Relaxed structures: Pm-3m Ni3Si(110) on Fd-3m ZnGa2O4(110)

3 cells of Ni3Si(110) on 1 of ZnGa2O4(110), with [1-11] along [1-10]; the film is strained by −1.7% and −1.7% in the plane and +1.5% along its normal. The learned potential PET-MAD placed the film on the substrate, for up to three pairs of terminations. DFT then relaxed up to 6 Å on each side of the interface, with the rest of the substrate held and the rest of the film rigid, and the same atoms of each slab alone.

The interface (28 Ga, 45 Ni, 56 O, 15 Si and 14 Zn atoms), relaxed in r2SCAN+rVV10:
158
Lattice="5.8848 0 0 0 8.3223 0 0 0 46.08" pbc="T T F"
O 2.953 4.869 6.535
O 2.944 1.288 6.915
Ga 2.947 3.179 6.958
Zn 2.944 6.181 7.929
O 1.428 7.407 8.239
O 4.459 7.407 8.239
Ga 1.605 0.915 8.317
Ga 4.281 0.913 8.32
O 1.551 2.928 8.284
O 4.336 2.924 8.29
Zn 0 3.943 8.542
O 0.002 0.962 9.423
Ga 0.002 7.223 9.496
O 2.943 1.165 9.688
Ga 2.942 3.124 9.77
O 2.942 5.07 9.8
O 0.001 5.299 9.812
Zn 0 2.032 11.134
O 1.31 7.183 11.136
O 4.574 7.184 11.137
O 1.576 3.222 11.171
O 4.307 3.221 11.171
Ga 1.485 5.237 11.152
Ga 4.399 5.237 11.151
Zn 2.942 8.228 11.211
O 2.942 5.106 12.481
O 0 5.296 12.481
Ga 2.942 3.121 12.615
Ga 0 7.282 12.615
O 0 0.945 12.75
O 2.942 1.135 12.75
Ga 1.471 1.04 14.086
Ga 4.414 1.04 14.086
O 1.605 3.026 14.086
O 4.279 3.026 14.086
Zn 0 4.161 14.086
Zn 2.942 6.242 14.086
O 1.337 7.377 14.086
O 4.548 7.377 14.086
O 0 0.945 15.423
O 2.942 1.135 15.423
Ga 2.942 3.121 15.558
Ga 0 7.282 15.558
O 2.942 5.106 15.692
O 0 5.296 15.692
Zn 2.942 0 17.029
Zn 0 2.081 17.029
O 1.605 3.216 17.029
O 4.279 3.216 17.029
Ga 1.471 5.202 17.029
Ga 4.414 5.202 17.029
O 1.337 7.187 17.029
O 4.548 7.187 17.029
O 2.942 5.106 18.366
O 0 5.296 18.366
Ga 2.942 3.121 18.5
Ga 0 7.282 18.5
O 0 0.945 18.634
O 2.942 1.135 18.634
Ga 1.471 1.04 19.971
Ga 4.414 1.04 19.971
O 1.605 3.026 19.971
O 4.279 3.026 19.971
Zn 0 4.161 19.971
Zn 2.942 6.242 19.971
O 1.337 7.377 19.971
O 4.548 7.377 19.971
O 0 0.945 21.308
O 2.942 1.135 21.308
Ga 2.942 3.121 21.442
Ga 0 7.282 21.442
O 2.942 5.106 21.577
O 0 5.296 21.577
Zn 2.936 8.213 22.806
Zn 0.008 2.112 22.872
O 1.615 3.231 22.9
O 4.301 3.241 22.874
Ga 1.471 5.209 22.918
Ga 4.426 5.205 22.911
O 1.315 7.156 22.898
O 4.571 7.159 22.957
O 3.001 1.171 24.295
Ga 2.997 3.162 24.328
O 2.958 5.107 24.262
O 0.004 5.236 24.3
O 5.852 0.95 24.483
Ga 5.86 7.156 24.522
Ga 1.561 0.973 25.545
Ga 4.367 0.944 25.625
O 1.382 7.501 25.693
O 1.62 2.887 25.766
O 4.354 2.984 25.807
Zn 2.86 6.295 25.889
Zn 0.121 4.18 26.02
O 4.518 7.386 25.963
O 2.978 1.055 26.909
O 1.565 5.239 27.029
Ga 2.931 2.986 27.213
Ni 4.693 7.528 28.368
Ni 2.781 4.937 28.475
Ni 0.82 6.159 28.508
Ni 0.73 2.061 28.625
Ni 4.804 3.506 28.632
Ni 2.731 0.582 28.669
Si 4.695 1.345 29.699
Ni 2.746 2.779 29.704
Si 2.731 6.907 29.739
Ni 0.718 8.271 29.749
Si 0.81 4.168 29.776
Ni 4.708 5.56 29.778
Ni 4.66 7.63 30.936
Ni 2.712 0.681 31.012
Ni 0.778 2.065 31.014
Ni 4.69 3.45 31.034
Ni 2.738 4.853 30.987
Ni 0.77 6.238 31.006
Ni 4.699 1.362 32.216
Si 2.738 2.76 32.208
Ni 0.779 4.148 32.229
Si 4.702 5.534 32.221
Ni 2.74 6.921 32.234
Si 0.766 8.305 32.217
Ni 4.707 7.607 33.449
Ni 2.736 0.68 33.472
Ni 0.777 2.063 33.472
Ni 4.701 3.446 33.48
Ni 2.744 4.833 33.468
Ni 0.779 6.225 33.476
Si 4.698 1.371 34.705
Ni 2.737 2.758 34.705
Si 0.775 4.145 34.705
Ni 4.698 5.532 34.705
Si 2.737 6.919 34.705
Ni 0.775 8.306 34.705
Ni 2.735 0.679 35.935
Ni 0.777 2.062 35.938
Ni 4.697 3.453 35.935
Ni 2.739 4.836 35.938
Ni 0.773 6.227 35.935
Ni 4.7 7.611 35.938
Ni 4.698 1.373 37.143
Ni 0.775 4.147 37.143
Ni 2.736 6.921 37.143
Si 2.738 2.759 37.184
Si 4.699 5.533 37.184
Si 0.776 8.307 37.184
Ni 2.735 0.678 38.44
Ni 0.772 2.067 38.442
Ni 4.697 3.452 38.44
Ni 2.734 4.841 38.442
Ni 0.774 6.227 38.44
Ni 4.696 7.615 38.442
Si 4.697 1.373 39.492
Si 0.774 4.147 39.492
Si 2.735 6.921 39.492
Ni 2.735 2.76 39.617
Ni 4.697 5.534 39.617
Ni 0.774 8.308 39.617

The strained slab of Pm-3m Ni3Si(110) alone (45 Ni and 15 Si atoms), relaxed in r2SCAN+rVV10:
60
Lattice="5.8848 0 0 0 8.3223 0 0 0 24" pbc="T T F"
Ni 2.769 0.637 6.475
Ni 0.78 2.043 6.475
Ni 4.731 3.411 6.475
Ni 2.741 4.817 6.475
Ni 0.807 6.185 6.475
Ni 4.703 7.591 6.475
Si 4.717 1.34 7.57
Ni 2.755 2.727 7.632
Si 0.794 4.114 7.57
Ni 4.717 5.501 7.632
Si 2.756 6.888 7.57
Ni 0.793 8.275 7.632
Ni 2.755 0.646 8.887
Ni 0.794 2.033 8.887
Ni 4.717 3.42 8.887
Ni 2.756 4.807 8.887
Ni 0.793 6.194 8.887
Ni 4.717 7.581 8.887
Ni 4.717 1.339 10.101
Si 2.756 2.726 10.102
Ni 0.794 4.113 10.101
Si 4.717 5.5 10.102
Ni 2.756 6.887 10.101
Si 0.794 8.274 10.102
Ni 2.754 0.647 11.35
Ni 0.795 2.031 11.352
Ni 4.715 3.421 11.35
Ni 2.756 4.805 11.352
Ni 0.792 6.195 11.35
Ni 4.718 7.58 11.352
Si 4.717 1.339 12.583
Ni 2.756 2.726 12.583
Si 0.794 4.113 12.583
Ni 4.717 5.5 12.583
Si 2.756 6.887 12.583
Ni 0.794 8.274 12.583
Ni 2.754 0.647 13.813
Ni 0.796 2.03 13.817
Ni 4.716 3.421 13.813
Ni 2.758 4.804 13.817
Ni 0.792 6.195 13.813
Ni 4.72 7.578 13.817
Ni 4.717 1.34 15.021
Ni 0.794 4.114 15.021
Ni 2.755 6.888 15.021
Si 2.757 2.726 15.063
Si 4.718 5.5 15.063
Si 0.795 8.275 15.063
Ni 2.755 0.646 16.319
Ni 0.792 2.035 16.321
Ni 4.716 3.42 16.319
Ni 2.753 4.809 16.321
Ni 0.793 6.194 16.319
Ni 4.715 7.583 16.321
Si 4.716 1.341 17.371
Si 0.793 4.115 17.371
Si 2.754 6.889 17.371
Ni 2.755 2.727 17.495
Ni 4.716 5.501 17.495
Ni 0.793 8.275 17.495

The interface (28 Ga, 45 Ni, 56 O, 15 Si and 14 Zn atoms), relaxed in r2SCAN+rVV10:
158
Lattice="5.8848 0 0 0 8.3223 0 0 0 48" pbc="T T F"
O 2.953 4.869 7.306
O 2.944 1.288 7.686
Ga 2.947 3.179 7.729
Zn 2.944 6.181 8.7
O 1.428 7.407 9.01
O 4.459 7.407 9.011
Ga 1.605 0.915 9.088
Ga 4.281 0.913 9.091
O 1.551 2.928 9.056
O 4.336 2.924 9.061
Zn 0 3.943 9.313
O 0.002 0.962 10.195
Ga 0.002 7.223 10.268
O 2.943 1.165 10.46
Ga 2.942 3.124 10.541
O 2.942 5.07 10.571
O 0.001 5.299 10.584
Zn 0 2.032 11.906
O 1.576 3.222 11.942
O 4.307 3.221 11.943
Ga 1.485 5.237 11.924
Ga 4.399 5.237 11.923
O 1.31 7.183 11.908
O 4.574 7.184 11.909
Zn 2.942 8.228 11.982
O 2.942 5.106 13.252
O 0 5.296 13.252
Ga 2.942 3.121 13.387
Ga 0 7.282 13.387
O 0 0.945 13.521
O 2.942 1.135 13.521
Ga 1.471 1.04 14.858
Ga 4.414 1.04 14.858
O 1.605 3.026 14.858
O 4.279 3.026 14.858
Zn 0 4.161 14.858
Zn 2.942 6.242 14.858
O 1.337 7.377 14.858
O 4.548 7.377 14.858
O 0 0.945 16.195
O 2.942 1.135 16.195
Ga 2.942 3.121 16.329
Ga 0 7.282 16.329
O 2.942 5.106 16.463
O 0 5.296 16.463
Zn 2.942 0 17.8
Zn 0 2.081 17.8
O 1.605 3.216 17.8
O 4.279 3.216 17.8
Ga 1.471 5.202 17.8
Ga 4.414 5.202 17.8
O 1.337 7.187 17.8
O 4.548 7.187 17.8
O 2.942 5.106 19.137
O 0 5.296 19.137
Ga 2.942 3.121 19.272
Ga 0 7.282 19.272
O 0 0.945 19.406
O 2.942 1.135 19.406
Ga 1.471 1.04 20.743
Ga 4.414 1.04 20.743
O 1.605 3.026 20.743
O 4.279 3.026 20.743
Zn 0 4.161 20.743
Zn 2.942 6.242 20.743
O 1.337 7.377 20.743
O 4.548 7.377 20.743
O 0 0.945 22.08
O 2.942 1.135 22.08
Ga 2.942 3.121 22.214
Ga 0 7.282 22.214
O 2.942 5.106 22.348
O 0 5.296 22.348
Zn 2.938 8.249 23.617
Zn 0.002 2.082 23.675
O 1.594 3.225 23.658
O 4.288 3.22 23.654
Ga 1.463 5.211 23.675
Ga 4.427 5.203 23.678
O 1.316 7.17 23.69
O 4.57 7.173 23.714
O 2.947 5.09 24.991
Ga 2.941 3.121 25.079
O 0.003 5.256 25.058
O 2.949 1.153 25.156
O 0.015 0.994 25.335
Ga 5.877 7.209 25.289
Zn 2.924 6.38 26.442
Ga 1.549 0.985 26.516
Ga 4.358 1.011 26.464
O 4.344 2.999 26.537
O 1.707 2.977 26.6
O 1.352 7.446 26.571
O 4.498 7.463 26.628
Zn 0.08 4.184 26.746
O 2.942 1.013 27.851
Ga 3.096 3.347 27.977
O 2.891 5.243 28.074
Ni 5.53 2.485 28.805
Ni 0.974 5.17 28.758
Ni 3.7 7.894 28.856
Si 3.116 5.884 29.722
Ni 3.222 1.935 29.754
Ni 5.024 4.577 29.92
Ni 1.333 7.445 29.887
Si 5.317 0.554 29.988
Si 1.239 3.334 30.064
Ni 5.061 6.77 30.817
Ni 1.264 1.27 31.077
Ni 5.097 2.556 31.207
Ni 3.134 3.957 31.152
Ni 1.19 5.41 31.163
Ni 3.21 8.228 31.179
Si 5.157 4.684 32.346
Ni 3.219 6.062 32.316
Si 1.246 7.443 32.33
Ni 5.223 0.445 32.364
Si 3.2 1.891 32.398
Ni 1.206 3.289 32.423
Ni 1.255 1.186 33.605
Ni 5.152 2.56 33.63
Ni 3.21 3.979 33.618
Ni 1.264 5.377 33.62
Ni 5.176 6.71 33.553
Ni 3.22 8.115 33.612
Si 5.164 0.501 34.85
Ni 3.203 1.889 34.85
Si 1.241 3.276 34.85
Ni 5.164 4.663 34.85
Si 3.203 6.05 34.85
Ni 1.241 7.437 34.85
Ni 1.251 1.188 36.094
Ni 5.171 2.577 36.066
Ni 3.212 3.962 36.094
Ni 1.248 5.351 36.066
Ni 5.174 6.736 36.094
Ni 3.21 8.125 36.066
Ni 5.173 0.495 37.306
Si 3.199 1.893 37.323
Ni 1.25 3.269 37.306
Si 5.161 4.668 37.323
Ni 3.212 6.043 37.306
Si 1.237 7.442 37.323
Ni 5.121 2.613 38.501
Ni 1.197 5.387 38.501
Ni 3.159 8.161 38.501
Ni 1.218 1.211 38.624
Ni 3.18 3.985 38.624
Ni 5.142 6.759 38.624
Si 5.212 0.469 39.692
Si 1.289 3.244 39.692
Si 3.25 6.018 39.692
Ni 3.22 1.879 39.831
Ni 5.181 4.653 39.831
Ni 1.258 7.427 39.831
Ni 5.488 2.354 40.811
Ni 1.564 5.128 40.811
Ni 3.526 7.902 40.811

The strained slab of Pm-3m Ni3Si(110) alone (45 Ni and 15 Si atoms), relaxed in r2SCAN+rVV10:
60
Lattice="5.8848 0 0 0 8.3223 0 0 0 25.6" pbc="T T F"
Ni 5.458 2.361 6.82
Ni 1.542 5.133 6.821
Ni 3.497 7.913 6.819
Ni 3.198 1.88 7.797
Ni 5.162 4.654 7.796
Ni 1.236 7.426 7.796
Si 5.193 0.469 7.94
Si 1.269 3.243 7.941
Si 3.234 6.02 7.941
Ni 1.202 1.21 9.002
Ni 3.164 3.986 9.001
Ni 5.127 6.759 9.004
Ni 5.105 2.611 9.127
Ni 1.182 5.385 9.128
Ni 3.143 8.159 9.127
Ni 5.158 0.493 10.329
Si 3.182 1.891 10.322
Ni 1.236 3.267 10.329
Si 5.143 4.665 10.322
Ni 3.197 6.041 10.329
Si 1.22 7.439 10.323
Ni 1.233 1.188 11.552
Ni 5.152 2.58 11.569
Ni 3.195 3.962 11.552
Ni 1.228 5.353 11.569
Ni 5.156 6.737 11.552
Ni 3.19 8.128 11.569
Si 5.147 0.502 12.803
Ni 3.185 1.889 12.803
Si 1.224 3.276 12.803
Ni 5.147 4.663 12.803
Si 3.185 6.05 12.803
Ni 1.224 7.437 12.803
Ni 1.233 1.188 14.047
Ni 5.154 2.577 14.019
Ni 3.195 3.962 14.047
Ni 1.231 5.351 14.019
Ni 5.156 6.737 14.047
Ni 3.192 8.126 14.019
Ni 5.156 0.495 15.259
Si 3.181 1.894 15.276
Ni 1.232 3.27 15.259
Si 5.143 4.668 15.276
Ni 3.194 6.044 15.259
Si 1.22 7.442 15.276
Ni 5.103 2.613 16.453
Ni 1.18 5.388 16.453
Ni 3.141 8.162 16.453
Ni 1.201 1.211 16.577
Ni 3.163 3.985 16.577
Ni 5.124 6.76 16.577
Si 5.194 0.47 17.645
Si 1.271 3.244 17.645
Si 3.233 6.018 17.645
Ni 3.202 1.879 17.784
Ni 5.164 4.653 17.784
Ni 1.24 7.427 17.784
Ni 5.47 2.354 18.764
Ni 1.547 5.128 18.764
Ni 3.508 7.902 18.764

The interface (28 Ga, 45 Ni, 56 O, 15 Si and 14 Zn atoms), relaxed in r2SCAN+rVV10:
158
Lattice="5.8848 0 0 0 8.3223 0 0 0 48" pbc="T T F"
O 2.953 4.869 7.37
O 2.944 1.288 7.751
Ga 2.947 3.179 7.794
Zn 2.944 6.181 8.765
O 1.551 2.928 9.12
O 4.336 2.924 9.126
O 1.428 7.407 9.075
O 4.459 7.407 9.075
Ga 1.605 0.915 9.153
Ga 4.281 0.913 9.155
Zn 0 3.943 9.378
O 0.002 0.962 10.259
Ga 0.002 7.223 10.332
O 2.943 1.165 10.524
Ga 2.942 3.124 10.606
O 2.942 5.07 10.636
O 0.001 5.299 10.648
Zn 0 2.032 11.97
O 1.576 3.222 12.007
O 4.307 3.221 12.007
Ga 1.485 5.237 11.988
Ga 4.399 5.237 11.987
O 1.31 7.183 11.972
O 4.574 7.184 11.973
Zn 2.942 8.228 12.046
O 2.942 5.106 13.317
O 0 5.296 13.317
Ga 2.942 3.121 13.451
Ga 0 7.282 13.451
O 0 0.945 13.585
O 2.942 1.135 13.585
Ga 1.471 1.04 14.922
Ga 4.414 1.04 14.922
O 1.605 3.026 14.922
O 4.279 3.026 14.922
Zn 0 4.161 14.922
Zn 2.942 6.242 14.922
O 1.337 7.377 14.922
O 4.548 7.377 14.922
O 0 0.945 16.259
O 2.942 1.135 16.259
Ga 2.942 3.121 16.394
Ga 0 7.282 16.394
O 2.942 5.106 16.528
O 0 5.296 16.528
Zn 2.942 0 17.865
Zn 0 2.081 17.865
O 1.605 3.216 17.865
O 4.279 3.216 17.865
Ga 1.471 5.202 17.865
Ga 4.414 5.202 17.865
O 1.337 7.187 17.865
O 4.548 7.187 17.865
O 2.942 5.106 19.202
O 0 5.296 19.202
Ga 2.942 3.121 19.336
Ga 0 7.282 19.336
O 0 0.945 19.47
O 2.942 1.135 19.47
Ga 1.471 1.04 20.807
Ga 4.414 1.04 20.807
O 1.605 3.026 20.807
O 4.279 3.026 20.807
Zn 0 4.161 20.807
Zn 2.942 6.242 20.807
O 1.337 7.377 20.807
O 4.548 7.377 20.807
O 0 0.945 22.144
O 2.942 1.135 22.144
Ga 2.942 3.121 22.278
Ga 0 7.282 22.278
O 2.942 5.106 22.413
O 0 5.296 22.413
Zn 5.883 2.101 23.725
O 1.598 3.235 23.742
O 4.285 3.237 23.733
Ga 1.47 5.209 23.738
Ga 4.418 5.209 23.743
O 4.574 7.169 23.746
Zn 2.946 8.24 23.669
O 1.315 7.171 23.754
O 2.942 5.111 25.068
O 0.009 5.246 25.132
O 2.941 1.2 25.161
Ga 2.94 3.172 25.201
Ga 0.009 7.198 25.335
O 0.012 1.032 25.404
Ga 1.577 0.97 26.511
Ga 4.326 0.957 26.47
Zn 2.931 6.362 26.62
O 4.501 7.436 26.571
O 1.353 7.455 26.627
O 1.63 2.969 26.733
O 4.301 2.996 26.659
Zn 0.037 4.045 26.675
O 2.978 1.075 27.793
O 2.732 5.109 28.085
Ga 3.058 3.109 28.183
Ni 2.596 1.189 29.719
Ni 4.796 3.97 29.664
Si 2.578 5.498 29.691
Ni 0.553 6.83 29.673
Si 0.674 2.614 29.888
Si 4.556 8.111 29.937
Ni 2.685 3.423 30.752
Ni 0.634 0.538 30.915
Ni 4.576 1.921 30.895
Ni 0.727 4.784 30.887
Ni 4.524 6.013 30.885
Ni 2.581 7.416 30.891
Si 2.613 1.24 32.106
Ni 0.681 2.652 32.173
Si 4.601 4.008 32.181
Ni 2.635 5.386 32.21
Si 0.639 6.785 32.174
Ni 4.567 8.159 32.224
Ni 0.668 0.558 33.403
Ni 4.595 1.934 33.391
Ni 2.635 3.29 33.369
Ni 0.667 4.705 33.409
Ni 4.593 6.094 33.411
Ni 2.611 7.485 33.403
Ni 2.631 1.239 34.633
Ni 4.583 4.011 34.638
Si 2.625 5.397 34.646
Ni 0.663 6.793 34.642
Si 0.667 2.628 34.666
Si 4.585 8.176 34.675
Ni 0.664 0.547 35.882
Ni 4.587 1.934 35.882
Ni 2.626 3.321 35.882
Ni 0.664 4.708 35.882
Ni 4.587 6.095 35.882
Ni 2.626 7.482 35.882
Si 2.627 1.242 37.115
Ni 0.665 2.628 37.114
Si 4.589 4.016 37.115
Ni 2.626 5.402 37.114
Si 0.665 6.79 37.115
Ni 4.588 8.176 37.114
Ni 0.662 0.549 38.328
Ni 4.586 1.936 38.326
Ni 2.624 3.324 38.328
Ni 0.663 4.71 38.326
Ni 4.586 6.098 38.328
Ni 2.625 7.484 38.326
Ni 2.625 1.242 39.567
Si 0.667 2.629 39.635
Ni 4.587 4.016 39.567
Si 2.629 5.404 39.635
Ni 0.664 6.79 39.567
Si 4.59 8.178 39.635
Ni 0.644 0.564 40.729
Ni 4.61 1.92 40.725
Ni 2.605 3.338 40.729
Ni 0.687 4.694 40.725
Ni 4.567 6.112 40.729
Ni 2.648 7.468 40.725

The strained slab of Pm-3m Ni3Si(110) alone (45 Ni and 15 Si atoms), relaxed in r2SCAN+rVV10:
60
Lattice="5.8848 0 0 0 8.3223 0 0 0 24" pbc="T T F"
Ni 2.64 1.325 6.477
Ni 4.601 4.099 6.476
Ni 0.678 6.873 6.477
Si 0.678 2.712 6.631
Si 2.639 5.486 6.631
Si 4.601 8.26 6.631
Ni 0.678 0.632 7.648
Ni 4.601 2.018 7.648
Ni 2.64 3.406 7.648
Ni 0.678 4.792 7.648
Ni 4.601 6.18 7.648
Ni 2.639 7.566 7.648
Si 2.639 1.325 8.934
Si 4.601 4.099 8.934
Si 0.678 6.873 8.934
Ni 0.678 2.712 8.968
Ni 2.639 5.486 8.968
Ni 4.601 8.26 8.968
Ni 0.68 0.628 10.166
Ni 4.599 2.021 10.165
Ni 2.642 3.403 10.166
Ni 0.675 4.795 10.165
Ni 4.603 6.177 10.166
Ni 2.637 7.569 10.165
Ni 2.639 1.325 11.405
Si 0.678 2.712 11.433
Ni 4.601 4.098 11.405
Si 2.639 5.486 11.433
Ni 0.678 6.873 11.404
Si 4.601 8.26 11.434
Ni 0.678 0.631 12.647
Ni 4.601 2.018 12.647
Ni 2.639 3.405 12.647
Ni 0.678 4.792 12.647
Ni 4.601 6.179 12.647
Ni 2.639 7.566 12.647
Si 2.64 1.326 13.881
Ni 0.678 2.712 13.879
Si 4.602 4.1 13.881
Ni 2.64 5.486 13.879
Si 0.679 6.874 13.881
Ni 4.601 8.26 13.879
Ni 0.676 0.633 15.094
Ni 4.6 2.019 15.091
Ni 2.638 3.407 15.094
Ni 0.676 4.793 15.091
Ni 4.599 6.181 15.094
Ni 2.638 7.568 15.091
Ni 2.639 1.326 16.333
Ni 4.6 4.1 16.333
Ni 0.677 6.874 16.333
Si 0.68 2.713 16.4
Si 2.642 5.487 16.4
Si 4.604 8.261 16.4
Ni 0.657 0.648 17.495
Ni 4.623 2.004 17.491
Ni 2.619 3.422 17.495
Ni 0.7 4.778 17.491
Ni 4.58 6.196 17.495
Ni 2.662 7.552 17.491
